Relaxed crystal structures

TlAlSiO4 (Pnma), relaxed in r2SCAN:
{"group": "Pnma", "cell": {"a": 8.198, "b": 5.408, "c": 9.51}, "sites": [["Tl", "4c", 0.009, 0.25, 0.1834], ["Al", "4c", 0.3079, 0.25, 0.9124], ["Si", "4c", 0.2087, 0.25, 0.5731], ["O", "4c", 0.0148, 0.25, 0.562], ["O", "4c", 0.269, 0.25, 0.734], ["O", "8d", 0.2146, 0.5075, 0.9932]]}
